Relaxed structures from a DFT study of interstitial H near the interface of amorphous Al2O3 on amorphous InGa3Zn2O8

They can include metastable forms and reference structures, such as a clean host or a free molecule. Learned potentials proposed many of the starting structures, and made any amorphous part.

A periodic cell (Al52Ga30HIn10O158Zn20, charge -1), relaxed in r2SCAN:
271
Lattice="11 0 0 0 11 0 0 0 25.3497" pbc="T T T"
O 7.848 9.347 0.248
Ga 8.323 3.908 0.301
O 0.264 9.888 0.3
In 2.49 3.885 0.469
Zn 7.555 0.303 0.722
Zn 3.595 0.662 0.697
O 5.627 7.196 0.818
Ga 9.569 9.06 0.939
Ga 5.516 5.226 0.964
Ga 3.4 7.334 1.01
O 5.783 3.162 1.232
O 8.936 5.445 1.244
O 3.663 5.468 1.172
In 10.964 6.165 1.233
O 1.489 7.711 1.196
O 2.984 2.272 1.694
O 8.928 2.795 1.668
O 3.274 10.087 1.737
O 0.349 0.955 1.813
Zn 10.875 2.837 1.762
Zn 1.423 9.692 1.914
O 6.259 0.306 2.183
O 8.972 10.524 2.157
O 0.784 4.441 2.322
O 9.867 7.775 2.342
Ga 6.025 2.048 2.627
O 5.992 5.464 2.807
Zn 8.312 6.387 2.84
O 3.899 7.811 2.784
Ga 10.271 0.332 3.2
O 7.257 7.963 3.175
Zn 8.638 3.646 3.329
Ga 5.604 7.253 3.272
Ga 2.807 1.973 3.469
Ga 3.834 9.828 3.459
In 7.277 9.984 3.489
O 0.377 9.797 3.626
O 4.636 2.487 3.875
Zn 4.777 4.519 3.912
O 0.971 6.694 3.882
O 7.249 2.38 3.982
Ga 10.723 8.035 3.972
O 2.845 0.308 4.143
Ga 1.268 4.789 4.076
O 9.997 1.824 4.305
O 8.704 5.198 4.361
Zn 2.819 7.102 4.361
O 5.404 9.766 4.407
O 1.735 2.914 4.579
O 3.109 5.162 4.676
O 8.674 10.633 4.943
O 5.111 7.197 5.122
O 2.948 8.89 5.063
Ga 8.312 1.47 5.247
Zn 1.598 10.311 5.155
Ga 5.505 2.388 5.563
O 5.905 4.202 5.626
O 10.044 7.955 5.646
O 0.53 4.675 5.825
Zn 10.692 2.897 5.873
Ga 4.633 8.833 5.977
O 6.662 1.089 6.158
In 7.805 4.941 6.271
Zn 4.814 5.82 6.369
O 8.762 2.813 6.524
In 2.444 3.817 6.522
Zn 10.76 6.296 6.618
O 4.041 2.38 6.718
In 9.126 9.516 6.714
O 0.558 10.255 6.722
O 4.552 10.415 7.018
O 7.089 9.103 7.199
O 0.944 2.435 7.445
O 9.228 5.664 7.51
O 1.375 7.017 7.463
Ga 6.332 10.756 7.453
O 6.321 5.987 7.6
O 3.665 5.044 7.72
Zn 1.482 0.569 7.768
O 4.235 8.017 7.786
Ga 0.867 8.699 7.796
O 8.816 0.191 8.113
Ga 4.434 1.869 8.43
In 8.038 2.185 8.506
O 10.122 8.773 8.467
O 6.117 1.142 8.727
Zn 2.937 6.672 8.667
Ga 3.867 9.742 8.692
In 6.204 7.765 8.774
O 3.129 0.693 8.874
Ga 5.447 4.782 8.901
O 7.131 3.979 9.018
O 2.036 9.454 8.952
Ga 0.357 2.714 9.221
Zn 8.792 5.14 9.301
O 9.645 3.206 9.549
O 4.501 3.247 9.639
O 5.538 9.679 9.604
O 0.241 0.841 9.701
O 1.642 3.905 9.799
Ga 9.567 10.919 9.826
O 4.916 6.248 9.92
O 7.839 7.167 9.916
Ga 9.534 7.871 9.958
O 10.215 6.228 10.319
Zn 1.919 0.027 10.363
Zn 6.283 0.235 10.595
O 8.196 1.01 10.578
O 2.347 6.87 10.655
Ga 3.101 3.279 10.818
O 9.774 9.456 10.987
In 0.845 5.356 11.16
O 3.088 9.824 11.286
O 2.424 1.704 11.501
In 9.14 2.605 11.698
Zn 7.669 6.307 11.733
Ga 4.27 6.387 11.678
Ga 2.237 8.344 11.857
O 5.28 1.068 12.038
O 10.989 3.515 12.044
O 3.511 4.634 12.009
O 8.16 4.487 12.1
O 5.926 6.961 12.345
Zn 3.672 0.17 12.563
O 10.255 1.036 12.823
Ga 1.036 1.501 12.777
O 8.334 7.918 12.798
O 0.63 8.302 12.82
Ga 9.806 9.032 12.873
O 3.418 7.486 13.021
O 0.88 5.56 13.231
Ga 6.155 1.903 13.389
O 1.944 0.006 13.485
Ga 6.624 8.29 13.477
O 7.998 2.146 13.592
O 5.95 3.713 13.646
O 6.491 10.089 13.749
Al 0.183 4.053 13.821
Al 7.806 4.109 13.8
Zn 4.075 4.184 13.766
O 1.371 2.744 14.022
Al 0.771 7.04 14.099
O 9.535 4.06 14.535
O 9.749 9.972 14.452
Ga 9.467 0.883 14.601
O 7.474 5.613 14.77
O 10.196 7.258 14.761
Al 3.708 7.542 14.855
O 4.159 5.743 15.027
O 5.49 1.402 15.103
O 5.755 7.641 15.066
O 3.398 9.353 15.097
Al 2.012 10.489 15.155
O 2.028 6.873 15.284
Al 6.459 10.886 15.296
O 3.281 3.472 15.513
Al 5.856 5.827 15.605
Al 8.833 6.493 15.62
Al 1.509 2.538 15.806
O 0.802 4.323 15.774
Al 2.483 5.181 15.846
O 8.055 0.422 15.884
O 10.554 1.926 15.877
Al 10.075 8.792 15.914
O 2.319 0.978 16.042
O 8.301 8.191 16.018
O 0.716 9.653 16.06
Al 4.795 2.743 16.157
Al 9.864 3.613 16.333
O 5.838 4.16 16.454
O 5.772 9.83 16.502
Al 6.657 8.243 16.691
Al 4.099 9.398 16.744
O 8.161 2.928 16.923
O 9.057 5.234 16.888
H 10.455 7.487 16.983
O 4.065 7.674 16.979
O 6.692 6.404 17.167
Al 7.368 4.481 17.319
Al 8.05 1.266 17.455
O 2.572 5.347 17.596
O 4.391 2.002 17.665
O 1.634 2.646 17.746
O 2.977 10.257 17.676
Al 1.179 9.704 17.82
Al 2.759 1.081 17.928
Al 2.918 7.014 18.142
O 10.434 3.567 18.158
O 6.621 0.672 18.324
O 1.524 8.043 18.258
O 10.344 9.349 18.316
Al 1.278 4.374 18.439
O 6.914 8.589 18.43
O 9.422 0.939 18.528
Al 0.012 1.88 18.521
O 1.031 0.329 18.588
O 0.256 5.795 18.848
Al 10.775 7.578 18.762
Al 9.535 5.121 18.921
Al 7.316 6.884 18.901
O 7.587 4.821 19.046
O 9.053 6.909 19.074
Al 5.228 1.631 19.219
Al 6.459 10.117 19.355
Al 9.514 10.389 19.446
O 3.503 1.022 19.686
O 3.581 6.792 19.746
O 4.821 9.402 19.7
O 2.014 4.201 20.117
O 6.081 6.499 20.12
O 0.546 1.972 20.234
O 6.049 2.986 20.151
O 8.002 10.089 20.26
Al 1.054 0.243 20.506
Al 6.293 4.761 20.543
O 5.811 0.538 20.636
O 9.833 4.74 20.632
O 0.175 7.779 20.576
O 2.19 9.838 20.614
Al 4.974 7.855 20.654
Al 3.873 10.562 20.681
Al 2.997 5.528 20.816
O 10.467 10.525 20.874
Al 10.955 6.11 21.217
Al 1.317 3.063 21.316
Al 6.653 1.901 21.5
O 4.442 4.689 21.454
Al 1.746 8.232 21.485
O 6.273 8.596 21.715
O 1.709 6.284 21.759
O 3.616 8.139 21.891
Al 7.661 9.569 21.923
O 8.342 2.341 22.034
O 7.33 4.879 22.052
Al 9.114 4.223 22.191
O 1.105 0.478 22.31
O 2.73 2.536 22.335
O 0.177 3.697 22.449
O 3.995 10.965 22.504
O 9.882 6.123 22.648
Al 10.702 10.243 22.634
Al 4.201 3.46 22.704
O 9.167 9.088 22.744
O 7.17 0.077 22.908
O 5.69 2.507 22.87
O 0.888 8.877 23.045
Al 2.571 0.88 23.086
Al 8.49 1.315 23.486
Al 6.686 5.749 23.461
O 5.119 6.415 23.533
Al 9.327 7.489 23.534
Al 4.28 7.913 23.485
Al 5.447 10.793 23.554
O 10.014 0.485 23.935
Al 0.041 3.931 24.138
O 9.273 3.93 24.061
O 7.676 7.098 24.077
O 5.417 9.145 24.209
O 4.097 3.513 24.473
O 2.94 8 24.64
O 2.139 0.573 24.736
Al 5.751 2.605 24.789
Al 1.115 8.39 24.778
O 5.153 0.877 24.912
O 7.577 1.908 24.895
O 6.667 4.579 24.87
O 0.978 5.151 24.983
O 10.337 7.686 24.99
Al 6.633 8.17 25.082
O 0.511 2.59 25.18
Al 0.429 0.75 25.281

A periodic cell (Al52Ga30HIn10O158Zn20, charge -1), relaxed in r2SCAN:
271
Lattice="11 0 0 0 11 0 0 0 25.3497" pbc="T T T"
Ga 8.349 3.873 0.237
O 7.846 9.378 0.234
O 0.221 9.902 0.262
In 2.486 3.932 0.464
Zn 7.543 0.328 0.724
Zn 3.542 0.711 0.661
O 5.765 7.2 0.938
Ga 9.551 9.077 0.933
Ga 5.536 5.245 0.969
Ga 3.278 7.349 1.024
O 3.674 5.516 1.148
O 5.746 3.183 1.226
O 8.909 5.428 1.21
In 10.918 6.175 1.231
O 1.419 7.74 1.195
O 8.968 2.791 1.623
O 2.932 2.306 1.689
Zn 10.918 2.848 1.696
O 3.237 10.137 1.717
O 0.324 0.954 1.751
Zn 1.38 9.803 1.88
O 6.257 0.344 2.193
O 8.947 10.539 2.151
O 0.766 4.461 2.32
O 9.831 7.783 2.335
Ga 6.011 2.086 2.631
O 3.868 7.846 2.746
O 5.988 5.456 2.823
Zn 8.28 6.394 2.818
Ga 10.244 0.373 3.165
Ga 5.596 7.278 3.161
Zn 8.674 3.666 3.275
O 7.261 7.972 3.27
Ga 3.799 9.864 3.434
Ga 2.793 2.017 3.471
In 7.256 10.003 3.494
O 0.343 9.832 3.6
O 4.62 2.527 3.88
Zn 4.764 4.572 3.947
O 0.961 6.719 3.879
O 7.252 2.449 3.955
Ga 10.71 8.062 3.953
O 2.815 0.345 4.126
Ga 1.238 4.815 4.079
O 9.988 1.861 4.276
O 8.723 5.209 4.334
Zn 2.822 7.122 4.353
O 5.367 9.801 4.385
O 1.707 2.937 4.587
O 3.077 5.174 4.682
O 8.65 10.683 4.933
O 2.906 8.926 5.034
O 5.04 7.214 5.064
Zn 1.559 10.35 5.129
Ga 8.296 1.523 5.219
Ga 5.474 2.437 5.572
O 10.045 7.998 5.639
O 5.89 4.246 5.653
O 0.508 4.699 5.832
Zn 10.709 2.897 5.854
Ga 4.594 8.854 5.938
O 6.642 1.135 6.122
In 7.807 4.966 6.236
Zn 4.805 5.902 6.393
O 8.76 2.848 6.512
In 2.437 3.868 6.527
Zn 10.739 6.326 6.599
O 4.025 2.422 6.736
In 9.127 9.57 6.695
O 0.525 10.295 6.699
O 4.53 10.438 6.983
O 7.091 9.158 7.194
O 0.956 2.452 7.441
Ga 6.303 10.799 7.396
O 9.193 5.725 7.504
O 1.349 7.041 7.457
O 6.313 6.031 7.625
O 3.656 5.096 7.734
Zn 1.497 0.575 7.769
O 4.216 8.037 7.768
Ga 0.851 8.728 7.758
O 8.851 0.24 8.091
Ga 4.435 1.914 8.45
In 8.04 2.208 8.494
O 10.118 8.827 8.474
O 6.12 1.167 8.7
Zn 2.882 6.698 8.714
Ga 3.856 9.773 8.659
In 6.19 7.824 8.766
O 3.146 0.725 8.887
Ga 5.431 4.833 8.907
O 2.022 9.53 8.878
O 7.117 4.003 9.029
Ga 0.372 2.736 9.209
Zn 8.774 5.129 9.273
O 9.654 3.223 9.542
O 5.499 9.708 9.6
O 0.255 0.87 9.706
O 4.495 3.298 9.65
O 1.61 3.958 9.822
Ga 9.595 10.929 9.797
O 4.859 6.299 9.948
Ga 9.522 7.906 9.941
O 7.794 7.322 9.969
Zn 1.918 0.033 10.365
O 10.067 6.224 10.39
Zn 6.303 0.237 10.561
O 8.213 1.007 10.559
O 2.092 6.918 10.613
Ga 3.081 3.343 10.819
O 9.823 9.478 10.998
In 0.742 5.381 11.217
O 3.019 9.784 11.29
O 2.452 1.738 11.485
In 9.182 2.586 11.682
Zn 7.888 6.313 11.734
Ga 4.47 6.354 11.759
Ga 2.214 8.279 11.889
O 5.315 1.027 12.032
O 3.543 4.67 12.032
O 0.022 3.512 12.089
O 8.233 4.462 12.106
O 6.115 6.894 12.389
Zn 3.688 0.149 12.51
O 10.296 1.011 12.804
Ga 1.067 1.538 12.763
O 8.54 7.847 12.948
Ga 9.888 9.126 12.871
O 3.531 7.471 12.955
O 0.658 8.335 12.999
O 0.653 5.655 13.304
Ga 6.19 1.875 13.376
O 1.98 0.038 13.463
Ga 6.779 8.229 13.525
O 8.034 2.12 13.559
O 6.003 3.689 13.624
O 6.581 10.023 13.74
Zn 4.115 4.11 13.757
Al 7.854 4.087 13.795
Al 0.193 4.062 13.897
O 1.41 2.764 14.023
Al 0.736 7.074 14.293
O 9.739 10.004 14.482
Ga 9.467 0.928 14.578
O 9.545 3.982 14.597
O 7.542 5.61 14.74
Al 3.801 7.509 14.8
O 4.246 5.701 14.992
O 5.502 1.342 15.067
O 5.805 7.604 15.064
O 3.453 9.325 15.057
Al 2.063 10.476 15.108
O 2.152 6.835 15.254
Al 6.505 10.845 15.271
O 10.378 7.264 15.365
O 3.349 3.431 15.491
Al 5.93 5.749 15.585
Al 8.807 6.468 15.731
O 8.065 0.459 15.824
Al 1.542 2.517 15.803
O 0.904 4.322 15.79
Al 2.588 5.146 15.832
O 10.599 1.899 15.863
O 2.358 0.951 16.023
Al 10.006 8.98 16.015
O 0.771 9.636 16.006
Al 4.835 2.67 16.15
O 8.305 8.182 16.088
Al 9.804 3.494 16.396
O 5.902 4.077 16.423
O 5.826 9.811 16.515
Al 6.628 8.171 16.713
Al 4.145 9.378 16.705
O 9.034 5.139 16.92
O 8.177 2.794 17.027
O 4.143 7.663 16.987
O 6.74 6.319 17.135
Al 7.38 4.344 17.38
Al 8.082 1.054 17.531
O 2.679 5.318 17.582
O 3.018 10.209 17.647
O 4.369 1.993 17.661
O 1.659 2.604 17.736
Al 1.251 9.638 17.748
Al 2.774 1.039 17.905
H 8.225 10.235 17.925
O 10.353 9.117 18.041
Al 2.983 6.989 18.131
O 10.47 3.522 18.173
O 1.539 7.977 18.231
Al 1.303 4.366 18.332
O 6.53 0.726 18.37
O 1.04 0.246 18.535
Al 0.06 1.851 18.545
O 6.826 8.423 18.452
O 9.517 0.974 18.589
O 0.238 5.77 18.582
Al 9.578 5.086 18.92
Al 7.33 6.774 18.905
Al 10.864 7.48 18.925
O 9.089 6.888 19.029
O 7.598 4.805 19.084
Al 5.184 1.626 19.238
Al 6.551 10.059 19.175
Al 9.393 10.273 19.215
O 3.463 0.991 19.663
O 4.912 9.42 19.726
O 3.571 6.816 19.766
O 5.996 3.01 20.146
O 1.995 4.268 20.066
O 6.056 6.462 20.116
O 0.619 1.913 20.241
O 7.957 10.059 20.282
Al 1.056 0.135 20.431
Al 6.212 4.752 20.567
O 2.245 9.775 20.603
O 5.707 0.597 20.716
O 9.861 4.726 20.658
O 0.276 7.537 20.652
Al 5.017 7.869 20.665
O 10.486 10.313 20.665
Al 3.945 10.577 20.688
Al 3.02 5.54 20.831
Al 1.406 3.055 21.246
Al 6.592 1.92 21.496
O 4.432 4.678 21.482
Al 0.104 5.875 21.501
Al 1.82 8.18 21.523
O 6.28 8.486 21.819
O 1.849 6.261 21.923
O 3.666 8.128 21.913
Al 7.61 9.552 21.923
O 8.286 2.363 22.002
O 7.256 4.915 22.064
O 1.045 0.386 22.243
Al 8.954 4.253 22.154
O 2.757 2.445 22.275
O 0.471 3.974 22.394
Al 10.658 10.167 22.502
O 3.97 10.905 22.538
Al 4.169 3.427 22.713
O 9.84 6.065 22.734
O 9.146 9.059 22.7
O 7.145 0.059 22.931
O 5.684 2.535 22.892
Al 2.515 0.799 23.03
O 0.864 8.836 23.017
Al 8.459 1.318 23.455
Al 6.637 5.777 23.494
Al 9.293 7.488 23.536
Al 4.277 7.923 23.523
Al 5.426 10.788 23.587
O 5.071 6.406 23.687
O 9.985 0.478 23.85
O 9.304 3.838 23.957
Al 0.071 3.969 24.07
O 7.653 7.105 24.091
O 5.396 9.149 24.274
O 4.057 3.509 24.471
O 2.096 0.556 24.69
O 2.907 8.033 24.654
Al 5.733 2.621 24.793
Al 1.071 8.409 24.765
O 5.14 0.895 24.928
O 7.57 1.928 24.883
O 6.679 4.566 24.86
O 0.948 5.172 25.003
O 10.303 7.696 24.984
O 0.504 2.596 25.092
Al 6.638 8.182 25.113
Al 0.378 0.753 25.194

A periodic cell (Al52Ga30HIn10O158Zn20, net moment 1 μB), relaxed in r2SCAN:
271
Lattice="11 0 0 0 11 0 0 0 25.3497" pbc="T T T"
O 7.878 9.383 0.19
Ga 8.333 3.939 0.272
O 0.296 9.918 0.271
In 2.509 3.908 0.448
O 5.577 7.189 0.601
Zn 7.566 0.332 0.666
Zn 3.614 0.682 0.708
Ga 9.594 9.104 0.92
Ga 5.535 5.245 0.955
Ga 3.46 7.363 0.982
O 3.682 5.484 1.129
O 8.962 5.511 1.087
O 5.818 3.217 1.194
O 1.54 7.746 1.169
In 0.014 6.21 1.266
O 8.995 2.856 1.612
O 3.013 2.297 1.679
Zn 10.935 2.873 1.724
O 3.306 10.077 1.704
O 0.364 0.994 1.778
Zn 1.446 9.715 1.908
O 8.998 10.57 2.102
O 6.285 0.363 2.151
O 0.829 4.465 2.295
O 9.878 7.807 2.314
Ga 6.051 2.103 2.61
Zn 8.306 6.402 2.741
O 6.015 5.537 2.773
O 3.963 7.812 2.761
O 7.259 8.017 3.009
Ga 10.281 0.375 3.183
Zn 8.737 3.644 3.328
Ga 5.645 7.305 3.364
Ga 3.868 9.85 3.434
In 7.304 10.028 3.444
Ga 2.841 2.013 3.464
O 0.389 9.833 3.602
O 0.959 6.719 3.807
O 7.292 2.445 3.931
O 4.663 2.542 3.856
Zn 4.803 4.583 3.904
Ga 10.717 8.069 3.96
O 2.876 0.33 4.106
Ga 1.29 4.812 4.062
O 10.007 1.904 4.26
O 8.725 5.26 4.282
Zn 2.8 7.137 4.291
O 5.442 9.743 4.369
O 1.767 2.955 4.572
O 3.124 5.227 4.652
O 8.712 10.69 4.887
O 2.982 8.9 5.023
Zn 1.63 10.33 5.135
Ga 8.316 1.524 5.217
O 5.214 7.214 5.176
Ga 5.492 2.443 5.568
O 5.912 4.256 5.605
O 10.068 7.997 5.645
O 0.531 4.723 5.8
Zn 10.697 2.938 5.876
Ga 4.655 8.848 5.973
O 6.66 1.125 6.097
In 7.823 5.012 6.203
Zn 4.821 5.846 6.416
O 8.75 2.884 6.492
In 2.447 3.875 6.531
Zn 10.774 6.329 6.62
O 4.039 2.422 6.725
In 9.132 9.569 6.684
O 0.601 10.287 6.715
O 4.562 10.444 6.988
O 7.098 9.143 7.194
O 0.951 2.496 7.445
Ga 6.346 10.807 7.403
O 9.206 5.745 7.495
O 1.342 7.038 7.544
Zn 1.514 0.638 7.724
O 3.658 5.083 7.748
O 6.339 5.984 7.65
O 4.247 8.036 7.765
Ga 0.871 8.745 7.808
O 8.812 0.255 8.061
Ga 4.428 1.906 8.442
In 8.034 2.239 8.48
O 10.118 8.885 8.503
O 6.12 1.173 8.7
Zn 2.943 6.713 8.706
Ga 3.878 9.772 8.659
In 6.204 7.803 8.776
O 3.13 0.712 8.881
Ga 5.469 4.817 8.963
O 2.071 9.441 8.967
Ga 0.378 2.753 9.229
O 7.144 4.004 9.163
Zn 8.802 5.146 9.264
O 9.653 3.23 9.532
O 5.504 9.693 9.625
O 0.244 0.868 9.69
O 4.506 3.276 9.665
O 1.636 3.965 9.843
Ga 9.584 10.913 9.76
Ga 9.513 7.894 9.934
O 4.872 6.298 9.951
O 7.802 7.242 9.995
Zn 1.87 10.992 10.33
O 10.15 6.246 10.369
Zn 6.301 0.248 10.558
O 8.215 0.991 10.569
Ga 3.102 3.345 10.834
O 2.324 6.909 10.771
O 9.773 9.461 11.006
In 0.825 5.438 11.201
O 2.986 9.844 11.36
O 2.452 1.755 11.53
In 9.123 2.6 11.641
Zn 7.737 6.239 11.74
Ga 4.282 6.417 11.73
O 10.94 3.605 11.996
Ga 2.231 8.352 12.008
O 5.371 1.002 12.098
O 3.544 4.657 12.074
O 8.117 4.396 12.21
O 5.986 6.852 12.419
Zn 3.652 0.26 12.469
O 10.316 1.111 12.805
Ga 1.098 1.548 12.819
Ga 9.825 9.054 12.834
O 8.431 7.82 12.981
O 0.618 8.319 13.016
O 3.49 7.516 13.109
O 0.724 5.644 13.351
Ga 6.664 8.188 13.513
O 1.985 0.091 13.558
Ga 6.233 1.66 13.558
Al 0.067 4.074 13.712
O 8.055 2.014 13.752
Zn 4.186 4.158 13.778
O 5.992 3.494 13.876
Al 7.791 4.015 13.904
O 6.342 9.96 13.879
O 1.29 2.859 14.061
Al 0.752 7.077 14.316
O 9.705 10.012 14.399
Ga 9.54 0.947 14.56
O 9.541 4.035 14.612
O 7.473 5.572 14.828
Al 3.794 7.591 14.971
O 3.612 9.499 14.967
O 5.24 1.188 15.112
O 4.208 5.732 15.076
Al 5.175 10.38 15.103
O 5.781 7.622 15.158
Al 2.118 10.503 15.204
O 10.348 7.277 15.332
O 2.117 6.89 15.375
O 3.288 3.453 15.511
H 7.712 10.665 15.638
Al 5.875 5.779 15.689
Al 8.788 6.476 15.72
Al 1.488 2.55 15.829
O 10.591 1.914 15.896
Al 2.568 5.152 15.87
Al 9.983 9.013 15.923
O 0.744 9.644 16.006
O 8.358 0.236 16.072
O 2.335 1.013 16.06
O 0.862 4.307 16.093
O 8.313 8.216 16.101
Al 4.771 2.673 16.156
Al 9.872 3.563 16.389
O 5.822 4.1 16.54
Al 6.667 8.246 16.74
O 5.675 9.77 16.67
O 8.138 2.817 16.935
O 9.015 5.164 16.941
O 4.024 7.688 17.09
O 6.719 6.387 17.21
Al 7.366 4.364 17.377
Al 8.02 1.182 17.557
O 2.693 5.273 17.625
O 2.914 10.222 17.559
O 4.396 1.935 17.685
Al 4.322 9.289 17.704
O 1.62 2.558 17.817
Al 1.18 9.633 17.753
Al 2.748 1.055 17.917
O 10.265 9.141 18.099
O 10.383 3.482 18.214
Al 1.228 4.351 18.228
Al 2.849 6.924 18.156
O 1.466 7.991 18.287
O 6.623 0.565 18.413
O 9.459 0.874 18.532
O 0.195 5.774 18.536
O 6.907 8.527 18.505
O 0.963 0.211 18.589
Al 0.016 1.828 18.56
Al 9.556 5.072 18.936
Al 7.316 6.807 18.941
Al 10.809 7.458 18.971
O 7.588 4.746 19.094
O 9.059 6.87 19.096
Al 5.229 1.521 19.23
Al 9.606 10.303 19.354
O 4.698 9.338 19.46
Al 6.516 9.982 19.574
O 3.446 0.919 19.673
O 3.534 6.802 19.773
O 1.916 4.29 20.046
O 6.039 6.4 20.111
O 6.091 2.816 20.187
O 0.559 1.904 20.271
O 8.136 10.203 20.267
Al 1.111 0.168 20.482
Al 6.234 4.628 20.527
O 5.686 0.365 20.636
Al 4.965 7.772 20.594
O 2.21 9.749 20.59
O 9.898 4.733 20.66
O 0.262 7.483 20.695
Al 3.881 10.493 20.731
Al 3.021 5.476 20.805
O 10.586 10.306 20.785
Al 1.397 3.059 21.227
O 6.353 8.783 21.244
O 4.447 4.554 21.34
Al 1.809 8.174 21.528
Al 6.691 1.685 21.571
Al 0.159 5.821 21.553
O 3.73 8.291 21.836
O 1.927 6.283 21.935
Al 7.718 9.653 21.909
O 8.37 2.373 21.952
O 7.285 4.877 22.018
Al 8.963 4.231 22.091
O 2.764 2.471 22.25
O 1.108 0.421 22.284
O 0.516 4.008 22.397
O 3.971 10.957 22.527
Al 10.724 10.22 22.607
Al 4.222 3.388 22.659
O 9.183 9.086 22.736
O 7.09 0.14 22.764
O 9.869 5.988 22.808
O 5.707 2.454 22.858
O 0.907 8.847 23.031
Al 2.556 0.866 23.074
O 5.104 6.432 23.229
Al 6.655 5.78 23.411
Al 9.345 7.48 23.546
Al 4.29 7.925 23.453
Al 5.451 10.842 23.534
Al 8.787 1.763 23.576
O 10.075 0.57 23.909
O 9.343 3.617 23.919
O 7.65 7.146 23.967
O 5.517 9.139 24.029
Al 0.115 4.001 24.079
O 4.108 3.509 24.421
O 2.976 8.036 24.604
O 2.169 0.589 24.728
Al 5.759 2.605 24.769
O 6.703 4.622 24.803
Al 1.143 8.412 24.779
O 5.188 0.871 24.93
O 7.586 1.963 24.872
O 0.975 5.212 24.988
O 10.355 7.723 24.98
Al 6.671 8.217 25.033
O 0.59 2.636 25.102
Al 0.47 0.778 25.271
